Relaxed structures from a DFT study of these cases:
- an O vacancy near the interface of amorphous HfO2 on amorphous InGa3Zn2O8
- an O vacancy with added F near the interface of amorphous HfO2 on amorphous InGa3Zn2O8

They can include metastable forms and reference structures, such as a clean host or a free molecule. Learned potentials proposed many of the starting structures, and made any amorphous part.

A periodic cell (FGa30Hf40In10O160Zn20, charge +1), relaxed in r2SCAN:
261
Lattice="11 0 0 0 11 0 0 0 25.96" pbc="T T T"
O 6.259 8.39 0.013
Ga 0.847 4.842 0.134
O 0.584 1.261 0.317
Ga 1.804 9.327 0.535
O 4.515 5.723 0.697
O 4.306 10.945 0.653
O 0.47 8.076 0.841
Zn 4.787 1.849 0.949
O 10.253 5.828 0.914
O 3.44 8.423 0.893
In 9.728 2.393 1.042
O 7.697 9.937 1.312
O 1.811 5.498 1.615
Zn 7.283 0.813 1.714
O 7.162 5.816 1.688
Zn 7.053 7.943 1.77
In 9.784 9.768 1.805
O 1.047 10.334 1.933
Zn 5.69 4.526 2.001
Ga 1.381 1.232 2.071
O 3.131 1.976 2.09
O 6.242 2.588 2.123
Ga 4.508 9.722 2.077
Ga 0.51 6.753 2.247
O 0.556 2.959 2.293
O 8.979 7.748 2.337
In 3.474 6.736 2.41
O 9.334 0.831 2.459
Zn 2.539 3.789 2.538
Ga 8.885 5.633 2.489
O 8.984 3.728 2.557
O 5.223 8.03 2.882
O 5.767 0.02 2.976
O 1.733 7.815 3.13
O 4.176 4.824 3.248
O 10.581 5.792 3.529
O 3.347 10.114 3.463
Zn 4.014 0.966 3.609
Zn 7.599 2.868 3.564
Ga 1.516 9.613 3.725
Ga 0.024 4 3.759
O 10.313 9.586 3.968
O 1.172 0.719 4.051
O 8.179 6.008 4.282
O 1.782 4.128 4.426
In 10.088 0.739 4.48
In 9.044 7.916 4.492
Ga 6.729 10.628 4.471
Ga 5.474 7.844 4.74
O 7.096 8.868 4.717
O 8.034 0.905 4.941
Ga 3.33 4.929 4.945
O 3.416 6.768 4.894
O 10.182 2.922 5.001
O 6.691 3.475 5.097
O 3.674 1.939 5.165
Ga 7.218 5.144 5.534
O 1.616 9.236 5.585
O 5.909 6.388 5.713
O 5.854 0.247 5.982
In 1.905 1.273 5.971
Zn 5.171 2.678 6.029
Ga 2.74 7.926 6.123
O 4.546 8.604 6.335
O 10.819 0.305 6.542
O 3.904 4.157 6.539
O 9.692 7.888 6.477
Zn 0.007 9.289 6.65
Ga 7.513 1.108 6.754
Ga 10.397 3.395 6.75
Ga 4.72 10.303 7.057
O 1.035 2.674 7.282
O 7.916 5.146 7.277
O 10.517 5.121 7.323
O 3.04 0.032 7.355
O 4.232 5.18 7.525
Zn 5.502 6.918 7.494
O 6.307 2.288 7.591
O 9.074 2.279 7.556
Ga 9.079 6.594 7.638
O 2.037 7.448 7.765
O 8.295 10.727 7.806
Ga 9.936 0.561 8.206
Zn 0.933 5.892 8.264
O 7.347 7.551 8.296
O 0.368 9.844 8.649
O 5.75 10.3 8.579
In 7.673 3.599 8.685
Ga 7.435 9.353 8.848
Ga 2.176 10.391 8.851
Zn 5.687 1.272 9.126
Zn 1.383 2.64 9.06
F 3.649 2.933 9.095
O 4.568 6.796 9.248
O 10.203 6.906 9.202
Ga 4.174 4.799 9.393
Ga 2.807 7.466 9.516
O 3.384 9.26 9.642
O 2.3 5.528 9.698
O 1.889 0.84 9.913
O 6.072 4.616 9.851
O 9.968 1.042 10.027
Ga 10.702 8.695 9.996
O 7.229 2.003 10.071
O 8.956 9.353 10.118
In 6.421 6.72 10.314
O 8.89 4.173 10.418
O 6.468 8.914 10.541
O 1.288 7.875 10.637
O 4.743 0.751 10.657
Ga 9.588 5.88 10.676
Ga 4.848 9.9 10.687
O 1.24 3.154 10.829
Ga 8.384 0.955 11.033
Zn 0.501 0.424 11.173
In 3.237 2.015 11.191
O 8.249 6.914 11.27
O 3.71 4.16 11.387
Zn 7.169 3.495 11.508
Ga 1.857 4.868 11.499
O 10.968 5.292 11.718
Ga 8.015 8.874 11.732
O 0.057 9.643 11.898
In 10.243 3.17 12.041
O 5.185 6.737 12.008
O 7.77 10.729 12.244
O 4.583 9.467 12.428
O 8.351 2.163 12.489
Ga 1.122 8.092 12.524
Ga 4.792 5.096 12.561
O 0.018 1.353 12.821
O 2.131 6.361 12.811
O 2.838 0.977 12.924
O 6.224 4.071 13.01
O 1.455 3.798 13.3
Zn 5.75 8.156 13.264
O 10.61 7.416 13.428
O 7.651 8.321 13.425
Zn 10.37 10.461 13.502
Zn 3.464 10.248 13.666
O 9.809 4.157 13.865
Hf 0.27 5.547 13.903
Hf 7.426 0.834 14.122
Hf 1.608 2.008 14.11
O 2.13 8.644 14.055
O 4.262 5.223 14.364
Zn 8.945 7.481 14.574
O 5.74 2.026 14.745
Hf 3.199 6.953 14.718
O 8.932 10.705 14.773
O 4.93 7.957 15.001
Hf 5.717 4.014 15.078
O 0.548 10.819 15.057
O 8.484 2.16 15.346
O 6.139 10.621 15.275
O 1.673 5.702 15.378
O 3.072 2.472 15.504
O 3.297 10.595 15.545
O 7.319 5.065 15.591
O 10.069 5.976 15.62
O 0.44 2.226 15.751
Hf 9.129 4.113 15.834
Hf 9.971 0.881 16.121
Hf 4.615 0.981 16.144
O 7.95 7.881 16.187
Hf 1.56 9.48 16.173
Hf 6.179 8.883 16.456
O 2.707 7.698 16.602
O 10.994 8.126 16.706
O 5.394 3.975 17.053
O 10.966 4.141 17.062
Hf 0.695 6.23 17.101
Hf 1.847 3.013 17.167
O 10.138 10.403 17.5
O 5.972 1.229 17.619
O 5.48 7.212 17.576
O 8.439 4.293 17.735
Hf 6.852 5.653 17.818
Hf 9.143 8.512 17.756
O 3.509 1.88 17.895
O 9.53 1.856 17.885
O 7.503 9.72 17.913
O 4.936 9.752 17.914
O 2.143 10.109 17.907
O 2.195 4.849 18.017
Hf 3.685 8.1 18.441
O 1.056 1.799 18.561
O 8.243 6.865 18.698
Hf 5.286 2.858 18.81
Hf 10.067 3.666 18.91
O 10.754 5.783 18.912
O 1.656 7.528 18.981
Hf 6.42 10.963 19.231
Hf 10.073 0.431 19.258
Hf 2.686 0.512 19.325
O 6.085 4.787 19.432
O 10.141 8.46 19.55
O 3.837 6.476 19.682
O 6.929 2.109 19.794
Hf 1.789 5.638 19.93
O 4.642 0.946 19.994
O 3.26 9.438 20.09
O 8.368 10.825 20.131
O 0.775 10.811 20.19
O 0.741 3.911 20.316
O 8.867 4.542 20.277
O 4.186 3.452 20.427
O 9.863 2.099 20.454
Hf 9.467 6.516 20.456
Hf 0.97 8.791 20.517
O 6.143 9.753 20.924
O 2.378 1.611 21.126
Hf 4.747 5.33 21.18
Hf 7.619 3.266 21.28
O 0.414 6.802 21.269
O 8.059 7.7 21.322
Hf 0.57 2.286 21.512
O 2.664 5.594 21.75
Hf 8.101 9.642 21.813
Hf 4.377 9.05 21.856
O 10.27 9.473 21.938
Hf 4.219 2.012 21.997
O 6.644 4.905 21.984
O 5.298 7.185 22.011
O 2.286 8.447 22.142
O 6.233 2.14 22.495
O 9.139 5.73 22.488
O 4.234 10.964 22.515
O 8.709 2.792 22.921
O 4.246 3.969 22.893
Hf 7.234 6.686 22.942
O 0.486 3.464 23.109
Hf 1.632 6.772 23.069
O 0.443 0.922 23.203
O 7.167 8.725 23.479
O 8.667 10.768 23.493
Hf 10.663 10.155 23.744
Hf 9.667 4.351 23.838
O 3.178 1.709 24.02
O 0.337 8.208 23.972
O 4.271 8.915 23.997
Hf 7.106 2.195 24.39
O 5.788 5.954 24.444
O 3.088 6.343 24.404
O 0.296 5.785 24.481
Hf 3.927 10.851 24.548
Hf 1.269 2.157 24.645
O 6.069 0.315 24.681
O 8.431 6.641 24.742
Hf 4.13 4.467 24.777
O 1.933 10.276 24.946
O 8.039 3.931 25.034
Hf 7.488 9.948 25.142
Hf 4.631 7.444 25.323
O 5.43 3.003 25.402
Hf 10.173 7.35 25.373
O 10.673 3.474 25.497
O 2.322 3.802 25.467
O 9.589 9.409 25.495
Zn 7.201 5.48 25.78
O 8.198 1.273 25.88

A periodic cell (FGa30Hf40In10O160Zn20, charge +1), relaxed in HSE06:
261
Lattice="11 0 0 0 11 0 0 0 25.96" pbc="T T T"
O 6.251 8.418 0.013
Ga 0.871 4.848 0.149
O 0.644 1.332 0.378
Ga 1.81 9.364 0.543
O 4.519 5.744 0.717
O 4.3 10.978 0.655
O 10.293 5.85 0.923
O 0.459 8.129 0.865
O 3.436 8.449 0.893
Zn 4.793 1.877 0.971
In 9.777 2.422 1.078
O 7.743 9.948 1.284
O 1.834 5.512 1.636
Zn 7.32 0.832 1.678
O 7.196 5.839 1.69
Zn 7.089 7.956 1.752
In 9.81 9.778 1.805
O 1.082 10.375 1.946
Zn 5.716 4.563 2.026
Ga 1.43 1.282 2.117
O 6.248 2.611 2.123
Ga 4.516 9.753 2.067
O 3.177 2.017 2.161
Ga 0.528 6.772 2.248
O 9.013 7.759 2.346
O 9.378 0.839 2.449
O 0.627 3.019 2.374
In 3.483 6.751 2.418
O 8.966 3.737 2.523
Ga 8.913 5.628 2.512
Zn 2.618 3.834 2.656
O 5.232 8.056 2.843
O 5.799 0.034 2.954
O 1.753 7.83 3.134
O 4.239 4.889 3.328
O 10.616 5.796 3.537
O 3.378 10.132 3.473
Zn 7.598 2.901 3.557
Zn 4.059 0.982 3.661
Ga 1.541 9.639 3.708
Ga 0.166 4.061 3.852
O 10.322 9.607 3.958
O 1.202 0.741 4.069
O 8.206 6.031 4.294
Ga 6.772 10.641 4.436
In 10.119 0.761 4.464
In 9.061 7.939 4.484
O 1.903 4.245 4.559
Ga 5.475 7.865 4.681
O 7.111 8.878 4.677
O 8.074 0.912 4.927
O 3.492 6.856 4.895
O 10.27 2.934 4.998
O 6.701 3.533 5.08
Ga 3.491 5.005 5.096
O 3.709 1.927 5.242
Ga 7.227 5.187 5.55
O 1.621 9.283 5.569
O 5.934 6.459 5.725
O 5.899 0.257 5.939
In 1.921 1.26 5.991
Zn 5.178 2.778 6.064
Ga 2.785 8.025 6.086
O 4.582 8.704 6.303
O 10.818 0.308 6.535
O 9.744 7.877 6.455
Zn 0.011 9.323 6.646
Ga 7.526 1.088 6.731
O 4.239 4.438 6.697
Ga 10.448 3.364 6.757
Ga 4.749 10.399 7.045
O 1.045 2.606 7.314
O 10.468 5.102 7.276
O 7.908 5.194 7.289
O 3.045 0.023 7.361
Zn 5.643 7.293 7.4
O 6.373 2.276 7.567
O 9.112 2.289 7.554
Ga 9.067 6.627 7.631
O 2.072 7.471 7.708
O 8.333 10.74 7.791
Zn 0.88 6.026 7.981
Ga 9.956 0.6 8.197
O 7.384 7.649 8.235
Ga 4.372 4.698 8.529
O 5.791 10.367 8.55
In 7.727 3.581 8.657
O 0.412 9.855 8.668
O 2.454 4.763 8.834
O 4.491 6.669 8.869
Ga 7.458 9.413 8.851
Ga 2.207 10.417 8.88
F 3.973 2.752 9.024
Zn 1.543 2.805 9.076
Zn 5.678 1.331 9.16
O 10.193 6.921 9.194
O 6.004 4.632 9.463
Ga 2.832 7.485 9.464
O 3.449 9.244 9.584
O 1.965 0.875 9.942
O 2.087 5.693 9.877
O 9.942 0.993 10.026
Ga 10.72 8.724 10.017
O 7.24 2.033 10.098
O 8.939 9.336 10.133
In 6.307 6.636 10.168
O 8.846 4.17 10.427
O 6.408 8.84 10.47
O 1.341 7.925 10.635
O 4.83 0.7 10.745
Ga 9.562 5.874 10.658
Ga 4.852 9.872 10.719
O 1.089 3.147 10.851
Ga 8.368 0.912 11.031
O 8.132 6.859 11.129
Zn 0.512 0.475 11.151
In 3.316 1.945 11.239
Zn 7.258 3.449 11.566
O 3.548 3.986 11.566
Ga 1.796 4.738 11.652
Ga 7.935 8.8 11.677
O 10.897 5.318 11.771
O 5.071 6.645 11.834
O 0.072 9.642 11.87
In 10.235 3.164 12.088
O 7.697 10.68 12.212
O 4.512 9.355 12.412
O 8.375 2.092 12.509
Ga 4.716 5.022 12.488
Ga 1.11 8.066 12.521
O 10.991 1.318 12.828
O 2.799 0.922 12.941
O 6.207 4.086 12.948
O 2.072 6.324 12.856
Zn 5.678 8.009 13.192
O 1.314 3.756 13.366
O 10.575 7.442 13.448
O 7.577 8.217 13.351
Zn 10.382 10.441 13.484
Zn 3.455 10.196 13.671
O 9.715 4.178 13.874
Hf 0.197 5.558 13.935
Hf 7.405 0.787 14.112
Hf 1.553 1.932 14.132
O 2.102 8.612 14.069
O 4.276 5.222 14.325
Zn 8.891 7.484 14.55
O 5.721 2.022 14.716
Hf 3.164 6.913 14.726
O 8.928 10.673 14.742
Hf 5.725 4.014 15.046
O 4.911 7.915 14.968
O 0.558 10.832 15.062
O 8.454 2.116 15.35
O 6.118 10.609 15.266
O 1.64 5.682 15.394
O 3.015 2.429 15.507
O 7.322 5.034 15.599
O 3.298 10.572 15.552
O 10.048 5.948 15.657
O 0.376 2.23 15.755
Hf 9.129 4.062 15.858
Hf 9.941 0.852 16.114
Hf 4.596 0.984 16.129
O 7.935 7.884 16.17
Hf 1.556 9.458 16.176
Hf 6.148 8.856 16.442
O 2.699 7.685 16.605
O 10.987 8.111 16.714
O 5.384 3.946 17.02
O 10.953 4.123 17.09
Hf 0.676 6.21 17.118
Hf 1.82 2.994 17.168
O 10.112 10.382 17.495
O 5.947 1.207 17.61
O 5.471 7.184 17.557
O 8.427 4.27 17.75
Hf 6.845 5.625 17.81
Hf 9.122 8.492 17.753
O 9.527 1.842 17.878
O 3.494 1.873 17.89
O 4.93 9.712 17.918
O 7.479 9.694 17.896
O 2.139 10.08 17.909
O 2.176 4.828 18.022
Hf 3.675 8.076 18.445
O 1.048 1.761 18.552
O 8.235 6.843 18.689
Hf 5.273 2.837 18.801
Hf 10.056 3.649 18.93
O 10.749 5.758 18.935
O 1.649 7.501 18.986
Hf 10.078 0.421 19.246
Hf 6.407 10.939 19.216
Hf 2.679 0.491 19.321
O 6.075 4.757 19.418
O 10.132 8.431 19.545
O 3.828 6.448 19.676
O 6.911 2.093 19.796
Hf 1.779 5.616 19.936
O 4.632 0.931 19.98
O 3.261 9.416 20.088
O 8.366 10.803 20.105
O 0.774 10.789 20.185
O 0.74 3.882 20.321
O 8.867 4.526 20.301
O 9.878 2.073 20.448
O 4.196 3.437 20.434
Hf 9.459 6.505 20.461
Hf 0.96 8.77 20.514
O 6.142 9.747 20.914
O 2.379 1.59 21.125
Hf 4.737 5.324 21.18
Hf 7.583 3.266 21.281
O 0.411 6.789 21.276
O 8.053 7.689 21.323
Hf 0.574 2.26 21.519
O 2.66 5.588 21.752
Hf 8.098 9.632 21.795
Hf 4.378 9.048 21.861
O 10.273 9.453 21.929
Hf 4.219 2.006 21.997
O 6.633 4.918 21.978
O 5.285 7.182 22.008
O 2.285 8.438 22.133
O 6.228 2.151 22.51
O 9.129 5.739 22.514
O 4.253 10.964 22.522
O 8.704 2.794 22.903
O 4.245 3.968 22.894
Hf 7.226 6.692 22.951
O 0.5 3.447 23.112
Hf 1.639 6.772 23.072
O 0.438 0.924 23.226
O 7.138 8.737 23.451
O 8.673 10.744 23.475
Hf 10.667 10.144 23.729
Hf 9.693 4.332 23.817
O 3.185 1.71 24.014
O 0.366 8.213 23.984
O 4.258 8.922 24.004
Hf 7.113 2.221 24.403
O 3.098 6.351 24.408
O 0.302 5.787 24.485
O 5.789 5.972 24.459
Hf 3.944 10.86 24.553
O 6.098 0.325 24.704
Hf 1.289 2.162 24.659
Hf 4.144 4.483 24.77
O 8.424 6.738 24.759
O 8.041 3.982 24.98
O 1.942 10.315 24.96
Hf 7.504 9.933 25.119
Hf 4.626 7.458 25.339
O 5.436 3.021 25.404
Hf 10.194 7.358 25.38
O 10.683 3.49 25.506
O 2.334 3.815 25.456
O 9.612 9.426 25.476
Zn 7.239 5.517 25.779
O 8.234 1.345 25.885

A periodic cell (FGa30Hf40In10O160Zn20, charge +1), relaxed in HSE06:
261
Lattice="11 0 0 0 11 0 0 0 25.96" pbc="T T T"
O 6.265 8.393 0.01
Ga 0.884 4.83 0.153
O 0.653 1.319 0.38
Ga 1.831 9.342 0.536
O 4.532 5.731 0.722
O 4.315 10.964 0.659
O 10.306 5.821 0.935
O 0.5 8.09 0.86
O 3.46 8.435 0.904
Zn 4.806 1.866 0.969
In 9.784 2.409 1.078
O 7.736 9.943 1.283
O 1.85 5.487 1.645
Zn 7.322 0.823 1.68
O 7.202 5.806 1.68
Zn 7.093 7.931 1.745
In 9.812 9.766 1.778
O 1.098 10.354 1.934
Zn 5.734 4.533 2.047
Ga 1.444 1.264 2.112
Ga 4.532 9.738 2.075
O 3.188 2.004 2.158
O 6.261 2.584 2.153
Ga 0.554 6.752 2.253
O 9.02 7.741 2.291
O 9.397 0.816 2.439
O 0.642 3.005 2.382
In 3.513 6.727 2.419
O 8.991 3.713 2.549
Ga 8.925 5.603 2.484
Zn 2.62 3.814 2.664
O 5.255 8.035 2.862
O 5.807 0.011 2.962
O 1.786 7.799 3.149
O 4.24 4.858 3.336
O 10.626 5.794 3.549
O 3.387 10.133 3.471
Zn 4.098 0.984 3.648
Zn 7.625 2.859 3.598
Ga 1.557 9.62 3.684
Ga 0.164 4.049 3.849
O 10.339 9.561 3.913
O 1.206 0.726 4.062
O 8.193 6.046 4.241
In 10.112 0.721 4.446
In 9.085 7.917 4.438
Ga 6.782 10.637 4.448
O 1.892 4.224 4.595
Ga 5.523 7.84 4.699
O 7.15 8.877 4.682
O 8.055 0.952 4.893
O 3.549 6.829 4.917
O 10.278 2.938 5.016
O 6.742 3.572 5.103
Ga 3.491 4.976 5.104
O 3.753 1.939 5.229
O 1.625 9.275 5.543
Ga 7.319 5.204 5.572
O 6.036 6.486 5.798
O 5.924 0.245 5.96
In 1.984 1.206 5.958
Zn 5.217 2.798 6.075
Ga 2.777 8.009 6.057
O 4.573 8.705 6.291
O 10.654 0.185 6.439
O 9.798 7.774 6.428
Zn 0.002 9.285 6.599
Ga 7.562 1.101 6.741
O 4.26 4.447 6.699
Ga 10.505 3.173 6.785
Ga 4.75 10.399 7.044
O 8.202 5.217 7.239
O 3.04 10.981 7.337
O 0.953 2.172 7.441
Zn 5.516 7.299 7.419
O 9.079 2.215 7.539
O 6.41 2.305 7.566
Ga 8.834 6.895 7.712
O 1.998 7.462 7.663
O 8.308 10.73 7.823
O 10.84 4.522 7.937
Zn 0.66 6.165 8.006
Ga 10.002 0.539 8.19
O 7.266 7.752 8.233
Ga 4.404 4.696 8.536
O 0.358 9.905 8.641
O 5.733 10.41 8.581
In 7.805 3.602 8.651
O 2.533 4.754 8.879
O 4.447 6.691 8.901
Ga 7.382 9.503 8.902
Ga 2.178 10.463 8.873
F 4.095 2.788 9.031
Zn 1.148 3.263 8.978
O 10.1 6.968 9.139
Zn 5.681 1.382 9.171
O 6.091 4.73 9.356
Ga 2.767 7.501 9.427
O 3.404 9.244 9.558
O 2.049 5.716 9.823
O 1.951 0.807 10.02
O 9.922 0.997 10.03
O 7.234 2.085 10.112
Ga 10.689 8.83 10.054
O 8.895 9.357 10.143
In 6.25 6.678 10.21
O 8.83 4.184 10.472
O 6.358 8.88 10.496
Ga 9.535 5.893 10.639
O 1.262 7.935 10.603
O 4.807 0.742 10.749
Ga 4.78 9.919 10.713
O 1.072 3.175 10.851
Ga 8.353 0.942 11.029
In 3.247 2.013 11.11
O 8.11 6.895 11.095
Zn 0.492 0.549 11.183
O 3.526 4.047 11.53
Zn 7.248 3.468 11.601
Ga 1.782 4.802 11.63
Ga 7.899 8.835 11.688
O 10.883 5.373 11.75
O 5.047 6.665 11.874
O 0.049 9.681 11.867
In 10.234 3.186 12.097
O 7.676 10.711 12.214
O 4.431 9.373 12.4
O 8.383 2.106 12.521
Ga 4.689 5.032 12.506
Ga 1.09 8.105 12.512
O 2.048 6.385 12.833
O 2.853 1.046 12.925
O 0.03 1.366 12.892
O 6.167 4.085 12.97
Zn 5.633 8.071 13.198
O 7.537 8.233 13.347
O 1.325 3.846 13.356
O 10.545 7.494 13.442
Zn 10.369 10.471 13.491
Zn 3.407 10.283 13.644
O 9.714 4.206 13.865
Hf 0.169 5.612 13.922
Hf 7.408 0.819 14.117
Hf 1.644 2.057 14.111
O 2.087 8.648 14.064
O 4.227 5.245 14.326
Zn 8.879 7.554 14.546
Hf 3.146 6.954 14.712
O 5.751 2.038 14.752
O 8.895 10.685 14.75
O 4.896 7.939 14.979
Hf 5.642 4.017 15.077
O 0.464 10.719 15.094
O 8.503 2.139 15.344
O 6.101 10.62 15.27
O 1.612 5.732 15.37
O 3.108 2.545 15.507
O 3.241 10.648 15.531
O 7.256 5.04 15.606
O 10.019 5.974 15.65
O 0.514 2.123 15.785
Hf 9.075 4.108 15.838
Hf 9.96 0.847 16.113
Hf 4.609 0.982 16.14
O 7.933 7.909 16.17
Hf 1.55 9.453 16.181
Hf 6.139 8.867 16.445
O 2.701 7.691 16.606
O 10.98 8.108 16.744
O 10.939 4.099 17.038
O 5.364 3.961 17.06
Hf 0.656 6.202 17.107
Hf 1.843 2.985 17.183
O 10.065 10.386 17.516
O 5.957 1.21 17.625
O 5.468 7.194 17.569
O 8.415 4.274 17.743
Hf 6.823 5.623 17.827
Hf 9.113 8.493 17.765
O 3.495 1.849 17.89
O 9.547 1.842 17.881
O 4.901 9.73 17.894
O 7.453 9.678 17.924
O 2.124 10.084 17.921
O 2.157 4.833 18.012
Hf 3.669 8.078 18.446
O 1.058 1.78 18.598
O 8.226 6.838 18.692
Hf 5.274 2.83 18.819
Hf 10.059 3.646 18.909
O 10.743 5.745 18.921
O 1.649 7.5 18.994
Hf 6.411 10.94 19.23
Hf 10.076 0.426 19.258
Hf 2.675 0.483 19.331
O 6.073 4.751 19.441
O 10.128 8.417 19.557
O 3.827 6.44 19.676
O 6.915 2.088 19.808
Hf 1.781 5.617 19.934
O 4.633 0.929 19.991
O 3.268 9.412 20.094
O 8.367 10.801 20.119
O 0.769 10.783 20.196
O 0.735 3.89 20.326
O 8.864 4.518 20.284
O 4.182 3.431 20.438
O 9.867 2.081 20.456
Hf 9.459 6.492 20.456
Hf 0.954 8.763 20.519
O 6.145 9.737 20.921
O 2.38 1.579 21.143
Hf 4.74 5.315 21.184
Hf 7.603 3.258 21.286
O 0.412 6.777 21.275
O 8.057 7.676 21.327
Hf 0.576 2.264 21.513
O 2.662 5.58 21.753
Hf 8.103 9.618 21.8
Hf 4.38 9.038 21.863
O 10.275 9.441 21.936
Hf 4.223 1.996 22.001
O 6.638 4.903 21.985
O 5.29 7.172 22.011
O 2.285 8.429 22.137
O 6.235 2.142 22.514
O 9.133 5.716 22.505
O 4.258 10.953 22.527
O 8.712 2.781 22.916
O 4.248 3.957 22.898
Hf 7.234 6.676 22.949
O 0.504 3.439 23.115
Hf 1.642 6.761 23.073
O 0.44 0.914 23.227
O 7.15 8.72 23.459
O 8.681 10.729 23.485
Hf 10.674 10.133 23.732
Hf 9.697 4.327 23.826
O 3.194 1.699 24.023
O 0.362 8.197 23.989
O 4.266 8.911 24.008
Hf 7.124 2.209 24.403
O 3.101 6.339 24.413
O 0.309 5.775 24.495
O 5.792 5.957 24.456
Hf 3.954 10.85 24.556
O 6.106 0.313 24.705
Hf 1.294 2.148 24.656
Hf 4.15 4.469 24.774
O 8.443 6.702 24.755
O 8.051 3.963 24.993
O 1.952 10.298 24.958
Hf 7.507 9.922 25.123
Hf 4.634 7.443 25.337
O 5.447 3.012 25.413
Hf 10.201 7.341 25.393
O 10.693 3.474 25.51
O 2.342 3.8 25.459
O 9.624 9.411 25.491
Zn 7.232 5.498 25.771
O 8.243 1.333 25.89
